Relaxed crystal structures

Mn6GaGe (P4/mmm), relaxed in revTPSS:
{"group": "P4/mmm", "cell": {"a": 3.718, "c": 7.015}, "sites": [["Ga", "1a", 0, 0, 0], ["Ge", "1d", 0.5, 0.5, 0.5], ["Mn", "1b", 0, 0, 0.5], ["Mn", "1c", 0.5, 0.5, 0], ["Mn", "4i", 0, 0.5, 0.2518]]}
